Relaxed structures from a DFT study of La on Si's site in a stack of amorphous SiO2 between W(110) electrodes with 1.8 more O per nm²

They can include metastable forms and reference structures, such as a clean host or a free molecule. Learned potentials proposed many of the starting structures, and made any amorphous part.

A periodic cell (LaO88Si41W80), relaxed in r2SCAN:
210
Lattice="10.3903 0 0 -0.9665 10.9352 0 -0.2517 0.1854 28.5245" pbc="T T T"
W 4.681 1.141 0.043
W 9.767 2.544 0.041
W 9.098 10.671 0.024
W 1.811 4.587 0.058
W 6.93 6.026 0.066
W 1.477 7.417 0.05
W 9.36 7.94 0.076
W 4.021 9.448 0.053
W 3.459 0.198 2.184
W 0.83 0.84 2.207
W 8.556 1.548 2.162
W 5.905 2.262 2.2
W 3.25 2.917 2.201
W 0.579 3.575 2.194
W 8.332 4.27 2.187
W 5.642 4.966 2.178
W 3.01 5.659 2.189
W 0.356 6.305 2.21
W 8.09 6.984 2.182
W 5.414 7.71 2.201
W 2.767 8.401 2.202
W 0.112 9.059 2.229
W 7.832 9.735 2.169
W 5.181 10.455 2.238
W 7.357 0.507 4.432
W 2.03 1.873 4.419
W 7.109 3.245 4.422
W 4.433 3.939 4.428
W 1.788 4.608 4.439
W 9.526 5.295 4.425
W 6.874 5.973 4.42
W 4.211 6.666 4.426
W 1.556 7.344 4.435
W 9.293 8.033 4.437
W 6.636 8.708 4.426
W 3.951 9.413 4.442
W 1.307 10.083 4.447
W 4.691 1.204 4.45
W 9.76 2.556 4.45
W 9.041 10.774 4.459
W 8.081 7.017 6.647
W 5.415 7.668 6.627
W 3.472 0.149 6.69
W 0.815 0.84 6.722
W 8.552 1.573 6.714
W 5.918 2.192 6.675
W 3.215 2.874 6.681
W 0.582 3.569 6.673
W 8.303 4.257 6.672
W 5.674 4.925 6.663
W 2.966 5.65 6.69
W 0.336 6.319 6.681
W 2.764 8.355 6.673
W 0.12 9.017 6.697
W 7.856 9.734 6.652
W 5.187 10.399 6.677
W 4.421 3.85 8.711
W 9.542 5.291 8.739
W 6.84 5.934 8.841
W 4.174 6.64 8.825
W 4.017 9.281 8.848
W 7.34 0.381 8.865
W 4.754 1.126 8.905
W 9.689 2.582 8.919
W 1.748 4.62 8.862
W 9.289 8.044 8.911
W 6.63 8.587 8.871
W 1.418 10.013 8.856
W 9.044 10.722 8.861
W 2.043 1.985 9.001
W 7.089 3.279 9.07
W 1.529 7.393 9.144
O 3.09 0.553 10.038
O 3.46 5.096 10.11
O 5.346 2.65 10.188
O 0.289 1.29 10.314
O 6.55 4.89 10.618
O 8.373 2.796 10.664
Si 5.977 9.93 10.919
O 1.411 7.263 11.069
O 2.179 2.661 11.247
Si 7.59 7.947 11.155
O 9.286 7.866 11.367
Si 0.833 1.942 11.748
O 4.463 9.847 11.688
Si 7.16 5.768 11.886
La 4.135 3.639 12
Si 8.723 3.394 12.134
O 6.992 9.206 12.078
Si 0.328 7.73 12.163
O 8.554 4.996 12.262
O -0.13 3.043 12.409
O 0.679 9.211 12.701
O 0.913 0.783 12.847
O 3.399 0.216 12.938
O 5.778 1.097 13.045
O 6.029 5.373 13.005
Si 3.961 10.645 12.995
O 7.78 2.724 13.253
Si 0.978 10.616 13.391
O 0.375 6.76 13.483
O 3.659 4.915 13.777
Si 6.845 1.73 14.083
Si 4.955 5.743 14.187
O 4.818 7.34 14.234
O 4.115 9.816 14.367
O 7.707 0.568 14.788
O 2.33 7.888 14.847
Si 0.907 7.13 14.981
Si 3.859 8.364 15.014
O 0.857 10.53 15.001
O 5.903 2.61 15.07
O 5.601 5.254 15.58
O -0.162 8.163 15.616
O 1.034 5.925 16.039
O 8.828 10.269 15.987
Si 6.045 3.823 16.146
Si -0.06 9.705 16.061
Si 8.484 0.228 16.172
O 7.628 3.929 16.45
O 4.243 8.437 16.567
O 8.923 1.619 16.814
O -0.107 3.755 16.795
Si 8.843 3.164 17.188
Si 0.978 4.861 17.248
O 6.509 10.393 17.158
O 5.073 3.485 17.386
O 2.479 4.279 17.415
O 0.629 9.792 17.521
O 5.156 0.435 18.053
Si 4.139 8.076 18.127
Si 3.692 3.609 18.239
O 4.753 6.602 18.361
Si 5.559 10.571 18.433
O 2.573 8.219 18.567
O 3.226 2.13 18.673
O 8.489 3.252 18.74
O 0.443 5.411 18.687
O 5.091 9.106 18.949
Si 1.409 9.331 18.864
Si 4.092 0.887 19.211
O 2.114 10.618 19.539
O 7.278 0.465 19.608
O 4.092 4.438 19.576
O 6.672 5.106 19.558
Si 5.147 5.667 19.629
O 0.329 8.757 19.918
Si 7.799 4.008 19.977
Si 0.207 5.11 20.271
O 4.979 1.303 20.505
O 9.06 4.744 20.668
Si 6.572 1.325 20.806
O 1.261 3.965 20.755
O 7.108 2.854 20.876
O 4.912 6.537 20.946
O 0.517 6.434 21.107
Si 0.253 7.993 21.349
O 9.207 8.243 22.038
O 4.093 8.823 22.039
O 6.884 0.594 22.206
Si 1.92 3.699 22.217
Si 5.057 7.524 22.203
O 2.862 2.383 22.325
O 1.447 8.445 22.315
O 6.617 7.878 22.356
O 2.83 4.953 22.647
O 2.434 10.809 22.581
O 9.275 1.519 22.826
Si 2.734 9.253 22.822
Si 7.969 8.411 23.057
O 0.678 3.477 23.249
Si 8.088 0.496 23.269
Si 2.827 1.144 23.381
O 7.737 9.961 23.395
O 4.532 6.752 23.508
O 1.254 0.978 23.806
Si 0.067 2.085 23.799
Si 3.741 5.409 23.893
O 4.859 4.304 24.288
O 8.278 7.629 24.444
O 2.909 8.921 24.388
O 7.55 0.946 24.738
O 3.719 1.29 24.729
O 7.316 3.55 24.902
O 2.785 5.677 25.145
O 9.703 2.373 25.215
Si 6.039 4.416 25.382
Si 8.107 2.271 25.476
O 6.527 5.962 25.494
Si 7.878 6.815 25.773
Si 2.487 8.824 25.925
Si 3.312 0.995 26.309
O 9.064 5.871 26.337
O 1.508 7.549 26.281
O 1.743 10.252 26.297
O 1.846 1.791 26.428
Si 2.165 5.946 26.619
O 5.527 3.867 26.816
O 3.832 8.518 26.818
O 7.882 2.237 27.108
O 7.501 7.801 27.062
O 7.231 10.498 27.34
W 9.344 5.431 28.229
W 1.728 2.092 28.304
W 7.031 0.739 28.488
W 6.825 3.498 28.516
W 4.208 4.245 28.459
W 4.026 6.906 28.493
W 6.4 8.996 28.484
W 1.05 10.288 28.516

A periodic cell (LaO88Si41W80), relaxed in r2SCAN:
210
Lattice="10.3903 0 0 -0.9665 10.9352 0 -0.2517 0.1854 28.5245" pbc="T T T"
W 4.703 1.208 0.047
W 9.79 2.614 0.048
W 7.106 3.38 0.004
W 1.325 10.162 -0.001
W 9.124 10.738 0.034
W 1.834 4.646 0.077
W 6.96 6.096 0.073
W 1.499 7.476 0.062
W 9.387 8.005 0.08
W 4.041 9.516 0.062
W 3.476 0.273 2.192
W 0.849 0.916 2.209
W 8.574 1.622 2.172
W 5.924 2.338 2.208
W 3.27 2.989 2.215
W 0.601 3.645 2.212
W 8.354 4.343 2.2
W 5.661 5.034 2.197
W 3.031 5.729 2.207
W 0.378 6.376 2.223
W 8.108 7.052 2.193
W 5.434 7.779 2.207
W 2.791 8.473 2.211
W 0.133 9.128 2.236
W 7.854 9.805 2.172
W 5.2 10.527 2.241
W 7.368 0.591 4.437
W 2.053 1.962 4.446
W 7.128 3.325 4.443
W 9.546 5.365 4.446
W 6.894 6.05 4.435
W 4.228 6.744 4.441
W 9.318 8.106 4.442
W 6.648 8.786 4.426
W 3.969 9.489 4.447
W 1.332 10.164 4.449
W 4.708 1.29 4.45
W 9.779 2.638 4.47
W 4.456 4.027 4.454
W 1.809 4.689 4.46
W 1.577 7.415 4.455
W 9.061 10.857 4.456
W 8.099 7.084 6.64
W 5.439 7.753 6.621
W 7.886 9.825 6.62
W 3.459 0.244 6.679
W 0.827 0.923 6.733
W 8.545 1.644 6.739
W 5.908 2.302 6.679
W 3.225 2.991 6.71
W 0.599 3.642 6.697
W 8.304 4.353 6.712
W 5.677 5.01 6.7
W 2.993 5.731 6.74
W 0.369 6.376 6.707
W 2.78 8.438 6.69
W 0.143 9.104 6.685
W 5.192 10.502 6.681
W 4.653 1.331 8.808
W 9.559 5.355 8.801
W 9.342 8.139 8.811
W 6.646 8.758 8.778
W 4.007 9.358 8.839
W 7.347 0.436 8.909
W 9.706 2.646 8.895
W 4.495 4.082 8.898
W 1.754 4.703 8.935
W 6.934 6.089 8.931
W 4.252 6.759 8.877
W 1.421 10.113 8.878
W 9.04 10.813 8.874
W 2.085 2.058 9.033
W 7.007 3.253 9.099
W 1.527 7.517 9.194
O 3.321 5.378 10.06
O 3.088 0.629 10.169
O 6.163 1.546 10.159
O 0.251 1.345 10.354
O 8.414 2.84 10.553
O 5.718 3.875 10.817
Si 7.638 7.701 10.856
Si 6.074 9.625 10.923
O 2.024 2.939 11.091
O 1.371 7.463 11.131
Si 6.543 5.278 11.298
O 9.159 7.477 11.486
O 4.521 9.794 11.538
Si 0.785 2.115 11.727
La 4.234 2.305 11.894
O 6.91 8.686 12.024
Si 8.504 3.27 12.112
O 7.845 4.725 12.227
Si 0.196 7.727 12.204
O -0.313 3.054 12.46
O 5.572 5.924 12.457
O 0.225 9.286 12.689
O 1.299 1.026 12.804
O 7.645 2.263 13.035
Si 4.027 10.138 13.034
O 2.491 10.628 12.978
O 5.729 0.612 13.396
O 4.061 3.922 13.374
Si 0.912 10.56 13.368
O 0.366 6.767 13.52
Si 4.856 5.254 13.753
O 4.331 8.998 14.09
Si 6.96 1.355 14.156
O 3.954 6.396 14.466
O 7.981 0.249 14.732
O 5.972 4.878 14.875
Si 3.694 7.856 15.043
O 2.095 8.039 15.042
O 0.745 10.539 14.968
Si 0.739 7.145 15.053
O 6.264 2.248 15.294
O -0.368 8.175 15.623
Si 6.185 3.733 15.962
O 0.901 5.928 16.086
Si -0.011 9.672 16.118
Si 8.559 0.177 16.249
O 8.979 10.37 16.393
O 4.271 8.155 16.512
O 7.648 4.062 16.572
O 8.748 1.679 16.724
O -0.084 3.686 16.859
O 5.006 3.668 17.071
Si 8.825 3.181 17.229
O 6.539 10.339 17.169
Si 0.939 4.855 17.292
O 2.462 4.342 17.437
O 0.871 9.636 17.459
O 5.222 0.381 18.025
Si 3.749 3.627 18.096
Si 4.224 7.952 18.109
O 4.884 6.508 18.368
Si 5.601 10.508 18.445
O 3.332 2.113 18.483
O 2.693 8.125 18.641
O 0.4 5.41 18.724
O 8.539 3.176 18.799
O 5.156 9.022 18.895
Si 1.539 9.259 18.876
Si 4.14 0.884 19.137
O 4.222 4.321 19.489
O 2.177 10.609 19.498
O 6.764 5.059 19.638
Si 5.23 5.579 19.646
O 7.288 0.383 19.653
O 0.424 8.734 19.921
Si 7.863 3.936 20.042
Si 0.231 5.094 20.313
O 4.993 1.319 20.45
O 1.335 3.978 20.746
Si 6.57 1.279 20.82
O 9.119 4.654 20.753
O 7.147 2.788 20.922
O 4.912 6.444 20.956
O 0.506 6.426 21.148
Si 0.274 7.995 21.363
O 9.213 8.286 22.012
O 4.091 8.771 22.007
O 6.843 0.565 22.24
Si 1.952 3.68 22.219
Si 5.067 7.478 22.18
O 2.892 2.364 22.317
O 6.63 7.846 22.315
O 1.448 8.436 22.361
O 2.47 10.794 22.574
O 2.848 4.933 22.678
O 9.272 1.475 22.827
Si 2.759 9.236 22.823
Si 7.966 8.404 23.033
O 0.683 3.442 23.212
Si 8.064 0.482 23.289
Si 2.851 1.126 23.374
O 7.689 9.937 23.414
O 4.553 6.743 23.512
O 1.273 0.956 23.791
Si 0.076 2.055 23.779
Si 3.758 5.407 23.915
O 4.877 4.309 24.317
O 8.294 7.621 24.416
O 2.963 8.939 24.395
O 3.738 1.295 24.721
O 7.55 0.967 24.756
O 7.342 3.575 24.909
O 9.723 2.365 25.197
O 2.797 5.696 25.158
Si 6.066 4.44 25.398
Si 8.13 2.292 25.48
O 6.549 5.987 25.505
Si 7.898 6.848 25.772
Si 2.529 8.863 25.93
Si 3.338 1.032 26.309
O 9.089 5.916 26.346
O 1.549 7.592 26.291
O 1.778 10.288 26.299
O 1.879 1.836 26.429
Si 2.199 5.992 26.635
O 5.554 3.903 26.837
O 3.869 8.572 26.834
O 7.917 2.297 27.116
O 7.522 7.851 27.052
O 7.254 10.566 27.35
W 9.37 5.495 28.241
W 1.753 2.154 28.308
W 7.057 0.806 28.5
W 4.232 4.315 28.472
W 4.053 6.969 28.506
W 6.427 9.06 28.489

A periodic cell (LaO88Si41W80), relaxed in r2SCAN:
210
Lattice="10.3903 0 0 -0.9665 10.9352 0 -0.2517 0.1854 28.5245" pbc="T T T"
W 4.635 1.2 0.033
W 9.719 2.592 0.025
W 1.773 4.64 0.048
W 6.891 6.079 0.044
W 1.433 7.472 0.038
W 3.977 9.503 0.038
W 9.053 10.718 0.011
W 9.315 7.992 0.054
W 8.506 1.603 2.147
W 3.404 0.262 2.172
W 0.781 0.899 2.191
W 5.86 2.319 2.188
W 3.201 2.98 2.19
W 0.532 3.632 2.184
W 8.284 4.328 2.172
W 5.598 5.022 2.167
W 2.96 5.721 2.176
W 0.309 6.364 2.197
W 8.039 7.042 2.168
W 5.367 7.766 2.186
W 2.718 8.465 2.189
W 0.06 9.116 2.218
W 7.782 9.79 2.158
W 5.13 10.51 2.221
W 7.303 0.569 4.421
W 4.632 1.273 4.431
W 1.978 1.945 4.418
W 9.707 2.619 4.428
W 7.062 3.303 4.411
W 4.379 4.012 4.416
W 1.732 4.677 4.423
W 9.461 5.361 4.415
W 6.814 6.032 4.412
W 4.148 6.739 4.412
W 1.491 7.413 4.428
W 9.233 8.095 4.425
W 6.573 8.772 4.42
W 3.887 9.477 4.425
W 1.251 10.15 4.432
W 8.981 10.836 4.445
W 5.84 2.294 6.64
W 0.523 3.652 6.639
W 5.606 5.016 6.65
W 5.345 7.735 6.608
W 7.792 9.785 6.634
W 3.372 0.258 6.68
W 0.748 0.931 6.693
W 8.492 1.595 6.716
W 3.185 3.001 6.675
W 8.235 4.323 6.663
W 2.909 5.735 6.676
W 0.263 6.396 6.656
W 7.989 7.084 6.654
W 2.675 8.447 6.677
W 0.024 9.127 6.695
W 5.107 10.482 6.675
W 9.446 5.38 8.738
W 7.268 0.471 8.795
W 4.611 1.294 8.827
W 4.328 4.019 8.831
W 1.631 4.778 8.843
W 4.075 6.744 8.829
W 3.887 9.398 8.81
W 9.691 2.679 8.877
W 6.737 5.991 8.857
W 9.217 8.099 8.86
W 6.487 8.688 8.882
W 1.273 10.241 8.874
W 1.819 2.052 9.002
W 7.002 3.27 8.992
W 8.976 10.839 9.04
W 1.397 7.494 9.113
O 3.233 5.276 10.021
O 3.606 2.548 10.141
O 2.894 10.677 10.08
O 6.147 1.598 10.172
O 8.403 2.789 10.488
O 6.273 4.51 10.565
O 10.077 0.158 10.995
Si 7.597 7.538 10.999
Si 6.053 9.492 11.036
O 1.406 7.418 11.06
Si 0.657 1.459 11.332
O 9.25 7.691 11.286
Si 6.982 5.404 11.768
O 4.871 10.191 11.935
La 4.484 1.793 12.089
Si 8.574 2.922 12.095
Si 0.25 7.73 12.136
O 6.958 8.656 12.126
O -0.305 2.435 12.358
O 1.791 0.942 12.524
O 8.152 4.454 12.466
O 0.427 9.236 12.699
O 5.781 5.759 12.79
O 7.445 1.982 12.881
O 2.728 10.453 13.288
O 4.408 3.569 13.426
O 0.265 6.731 13.448
Si 4.27 9.973 13.418
Si 1.092 10.514 13.374
Si 4.943 4.987 13.936
O 4.492 8.532 14.022
O 5.874 0.302 14.19
Si 7.157 1.282 14.32
O 3.808 6.013 14.495
O 8.448 0.442 14.791
O 2.117 7.908 14.881
O 0.679 10.588 14.935
Si 0.715 7.09 14.977
Si 3.677 7.526 15.004
O 5.977 4.859 15.179
O 6.615 2.313 15.41
O -0.323 8.177 15.574
O 0.905 5.903 16.059
Si 0.07 9.649 16.12
Si 6.331 3.693 16.197
Si 8.75 0.199 16.37
O 4.192 7.882 16.482
O 9.102 10.303 16.643
O 7.763 4.066 16.846
O 0.038 3.641 16.897
O 8.877 1.628 17.04
O 6.526 10.374 17.018
O 5.113 3.501 17.247
Si 1.015 4.86 17.3
Si 8.981 3.164 17.41
O 1.082 9.546 17.367
O 2.558 4.377 17.46
O 5.206 0.367 17.973
Si 4.257 7.844 18.091
Si 3.782 3.59 18.183
Si 5.608 10.498 18.325
O 4.97 6.441 18.417
O 3.305 2.088 18.555
O 0.439 5.415 18.725
O 2.758 8.038 18.704
O 5.202 8.99 18.734
Si 1.612 9.197 18.852
O 8.812 3.226 18.992
Si 4.161 0.847 19.133
O 7.313 0.358 19.539
O 2.229 10.547 19.499
O 4.231 4.297 19.578
O 6.799 4.987 19.704
Si 5.275 5.53 19.715
O 0.419 8.716 19.838
Si 7.954 3.94 20.149
Si 0.259 5.124 20.326
O 5.056 1.283 20.419
Si 6.64 1.223 20.76
O 1.329 3.975 20.753
O 7.23 2.725 20.933
O 9.142 4.775 20.866
O 4.959 6.425 21.001
O 0.619 6.462 21.122
Si 0.27 8.015 21.303
O 9.185 8.224 21.936
O 4.046 8.757 21.979
O 6.936 0.458 22.149
Si 1.957 3.705 22.226
Si 5.056 7.497 22.197
O 2.915 2.404 22.328
O 6.6 7.925 22.33
O 1.381 8.563 22.315
O 2.525 10.846 22.573
O 2.833 4.98 22.664
O 9.299 1.495 22.796
Si 2.734 9.271 22.797
Si 7.986 8.4 23.01
Si 8.122 0.46 23.242
O 0.699 3.463 23.233
Si 2.867 1.159 23.373
O 7.814 9.945 23.409
O 4.548 6.773 23.536
O 1.286 0.973 23.773
Si 0.084 2.069 23.775
Si 3.742 5.434 23.91
O 4.848 4.315 24.286
O 8.29 7.591 24.384
O 2.906 8.934 24.365
O 7.546 0.951 24.686
O 3.729 1.32 24.737
O 7.302 3.554 24.88
O 9.696 2.363 25.179
O 2.783 5.713 25.155
Si 8.097 2.272 25.442
Si 6.034 4.428 25.373
O 6.523 5.973 25.48
Si 7.87 6.836 25.745
Si 2.467 8.858 25.9
Si 3.286 1.029 26.306
O 9.051 5.901 26.329
O 1.481 7.591 26.261
O 1.726 10.287 26.272
O 1.819 1.827 26.406
Si 2.133 5.993 26.613
O 5.505 3.899 26.808
O 3.804 8.561 26.807
O 7.479 7.846 27.017
O 7.855 2.267 27.077
O 7.184 10.546 27.323
W 9.305 5.478 28.227
W 1.685 2.142 28.283
W 4.169 4.294 28.448
W 6.988 0.787 28.471
W 6.79 3.541 28.5
W 3.988 6.962 28.485
W 6.361 9.041 28.461
W 1.008 10.339 28.502

A periodic cell (O88Si42W80), relaxed in r2SCAN:
210
Lattice="10.3903 0 0 -0.9665 10.9352 0 -0.2517 0.1854 28.5245" pbc="T T T"
W 4.734 1.238 0.047
W 7.137 3.415 0.019
W 1.357 10.192 0.003
W 9.157 10.77 0.039
W 9.824 2.642 0.059
W 1.865 4.674 0.085
W 6.985 6.127 0.082
W 1.529 7.507 0.07
W 9.417 8.035 0.082
W 4.074 9.547 0.067
W 3.514 0.312 2.197
W 0.886 0.952 2.215
W 8.61 1.659 2.179
W 5.956 2.374 2.22
W 3.307 3.024 2.223
W 0.636 3.681 2.222
W 8.386 4.381 2.211
W 5.697 5.071 2.211
W 3.067 5.765 2.214
W 0.413 6.41 2.226
W 8.142 7.089 2.197
W 5.468 7.815 2.217
W 2.827 8.51 2.215
W 0.168 9.165 2.238
W 7.887 9.842 2.178
W 5.233 10.565 2.248
W 7.402 0.634 4.446
W 9.579 5.411 4.449
W 6.925 6.088 4.449
W 4.265 6.786 4.449
W 9.351 8.145 4.435
W 6.68 8.828 4.436
W 4.743 1.328 4.469
W 2.097 2.001 4.457
W 9.818 2.681 4.472
W 7.163 3.365 4.455
W 4.494 4.065 4.473
W 1.85 4.726 4.462
W 1.613 7.455 4.454
W 4.001 9.534 4.456
W 1.37 10.206 4.452
W 9.101 10.901 4.456
W 5.475 7.793 6.642
W 7.923 9.864 6.608
W 3.505 0.303 6.714
W 0.868 0.975 6.73
W 8.596 1.695 6.734
W 5.935 2.349 6.714
W 3.271 3.023 6.736
W 0.639 3.691 6.691
W 8.348 4.398 6.714
W 5.717 5.053 6.719
W 3.04 5.77 6.741
W 0.408 6.423 6.694
W 8.128 7.138 6.655
W 2.813 8.481 6.691
W 0.178 9.15 6.672
W 5.228 10.553 6.698
W 7.415 0.507 8.813
W 9.606 5.428 8.798
W 9.383 8.206 8.794
W 6.719 8.866 8.833
W 4.006 9.388 8.824
W 9.767 2.72 8.92
W 1.807 4.775 8.904
W 6.984 6.15 8.922
W 4.29 6.791 8.89
W 1.423 10.136 8.878
W 9.086 10.875 8.862
W 4.694 1.369 8.964
W 2.096 2.123 9.044
W 4.53 4.085 8.951
W 7.096 3.331 9.086
W 1.534 7.543 9.226
O 3.071 0.628 10.088
O 6.341 1.552 10.083
O 3.349 5.405 10.077
O 0.328 1.421 10.362
O 8.479 2.902 10.567
O 5.85 3.933 10.739
Si 7.762 7.634 10.868
Si 5.753 9.104 10.945
O 1.348 7.485 11.145
O 2.116 2.876 11.315
Si 6.618 5.298 11.315
O 4.289 9.554 11.519
O 9.133 7.409 11.738
Si 0.793 2.073 11.828
Si 3.77 2.92 11.862
O 6.744 8.398 12.034
Si 8.541 3.289 12.149
O 7.887 4.749 12.262
Si 0.224 7.693 12.296
O 5.587 5.914 12.429
O -0.261 3.112 12.464
O 0.251 9.235 12.794
O 1.111 0.92 12.878
O 3.621 4.24 12.858
Si 3.962 10.178 12.996
O 5.925 0.481 13.114
O 7.761 2.288 13.124
O 2.445 10.651 13.114
Si 0.881 10.544 13.471
Si 4.664 5.263 13.572
O 0.496 6.714 13.576
Si 6.978 1.238 14.043
O 4.343 9.056 14.075
O 3.924 6.441 14.38
O 8.018 0.156 14.662
O 5.535 4.457 14.656
Si 3.718 7.905 15
Si 0.816 7.161 15.1
O 2.125 8.118 15.081
O 0.655 10.548 15.065
O 6.16 1.97 15.238
O -0.351 8.127 15.658
Si 5.981 3.472 15.827
O 1.067 5.968 16.139
Si 8.569 0.21 16.183
Si -0.073 9.633 16.188
O 7.456 3.961 16.304
O 8.939 1.743 16.458
O 4.349 8.121 16.458
O 8.879 10.249 16.482
O -0.304 3.945 16.879
Si 8.677 3.201 17.048
O 4.894 3.45 17.03
O 6.467 10.599 17.161
Si 0.921 4.885 17.317
O 2.355 4.152 17.423
O 0.811 9.603 17.53
O 5.123 0.305 18.125
Si 3.668 3.503 18.098
Si 4.269 7.933 18.052
O 4.864 6.463 18.316
Si 5.57 10.518 18.461
O 3.24 2.027 18.599
O 8.213 3.045 18.578
O 2.745 8.138 18.593
O 0.526 5.489 18.773
O 5.256 8.971 18.808
Si 1.532 9.187 18.905
Si 4.061 0.807 19.246
O 4.184 4.283 19.432
O 6.725 5.03 19.613
Si 5.191 5.541 19.599
O 2.108 10.526 19.612
O 7.225 0.318 19.731
Si 7.781 3.836 19.909
O 0.454 8.559 19.932
Si 0.228 5.04 20.304
O 4.928 1.264 20.54
O 9.132 4.448 20.525
O 1.357 3.957 20.754
Si 6.513 1.242 20.869
O 7.1 2.749 20.888
O 4.883 6.425 20.907
O 0.315 6.313 21.272
Si 0.256 7.91 21.404
O 9.228 8.349 22.05
O 4.1 8.752 21.997
Si 5.075 7.449 22.136
Si 1.953 3.645 22.227
O 6.795 0.59 22.314
O 2.877 2.318 22.323
O 6.643 7.813 22.269
O 1.484 8.308 22.362
O 2.406 10.726 22.584
O 2.855 4.889 22.702
Si 2.756 9.178 22.818
O 9.259 1.441 22.862
Si 7.946 8.402 23.031
O 0.674 3.412 23.208
Si 8.033 0.477 23.336
Si 2.837 1.082 23.38
O 4.579 6.709 23.473
O 7.609 9.913 23.45
O 1.265 0.933 23.824
Si 0.071 2.032 23.794
Si 3.774 5.394 23.916
O 4.889 4.301 24.345
O 8.279 7.607 24.408
O 2.983 8.912 24.395
O 3.752 1.266 24.707
O 7.549 0.979 24.808
O 7.363 3.595 24.93
O 9.736 2.369 25.216
O 2.83 5.731 25.162
Si 6.08 4.449 25.419
Si 8.145 2.31 25.503
O 6.549 5.999 25.542
Si 7.903 6.862 25.782
Si 2.555 8.872 25.932
Si 3.37 1.038 26.304
O 1.569 7.609 26.306
O 1.807 10.297 26.304
O 1.918 1.858 26.432
O 9.103 5.939 26.355
Si 2.219 6.01 26.636
O 3.893 8.589 26.842
O 5.575 3.908 26.86
O 7.946 2.334 27.142
O 7.544 7.879 27.058
O 7.285 10.6 27.358
W 9.398 5.528 28.25
W 1.789 2.184 28.309
W 7.088 0.837 28.513
W 4.261 4.342 28.489
W 4.083 6.997 28.515
W 6.457 9.095 28.497
